Relaxed structures from a DFT study of the Σ7 (321)[-111] symmetric tilt grain boundary in fcc Cu

They can include metastable forms and reference structures, such as a clean host or a free molecule. Learned potentials proposed many of the starting structures, and made any amorphous part.

The cleaved cell (Cu50), relaxed in r2SCAN:
50
Lattice="4.1288 3.8621 0 -2.0644 3.8621 0 0 0 37.3917" pbc="T T F"
Cu 0.859 0.999 7.011
Cu 0.826 3.466 7.403
Cu 0.825 5.956 7.813
Cu 2.878 4.563 8.258
Cu -1.265 3.151 8.727
Cu 0.805 1.811 9.266
Cu 0.822 4.303 9.728
Cu 2.893 2.926 10.199
Cu 2.889 5.405 10.675
Cu -1.237 4.015 11.146
Cu 0.832 2.643 11.635
Cu 0.832 5.131 12.104
Cu 2.896 3.759 12.588
Cu -1.225 2.376 13.08
Cu 0.835 0.975 13.541
Cu 0.833 3.478 14.03
Cu 0.843 5.971 14.47
Cu 2.899 4.596 14.985
Cu -1.203 3.169 15.529
Cu 0.825 1.777 15.881
Cu 0.845 4.378 16.408
Cu 2.91 2.963 16.801
Cu 2.792 5.359 17.683
Cu -1.18 4.078 17.954
Cu 0.805 2.655 18.073
Cu 3.173 2.973 19.142
Cu 1.248 4.433 19.539
Cu 1.244 1.709 20.14
Cu -0.816 3.09 20.304
Cu 3.319 4.545 20.99
Cu 1.271 5.945 21.493
Cu 1.237 3.442 21.904
Cu -0.813 4.778 22.43
Cu -0.803 2.329 22.864
Cu 3.307 3.71 23.383
Cu 1.251 5.084 23.85
Cu 1.245 2.602 24.307
Cu -0.817 3.976 24.803
Cu 3.311 5.363 25.278
Cu 1.243 6.736 25.763
Cu 1.241 4.243 26.242
Cu 1.237 1.769 26.71
Cu -0.823 3.152 27.194
Cu 3.299 4.532 27.66
Cu 1.216 5.899 28.126
Cu 1.21 3.378 28.661
Cu -0.841 4.79 29.132
Cu -0.83 2.32 29.58
Cu 3.298 3.692 29.985
Cu 1.267 5.084 30.381
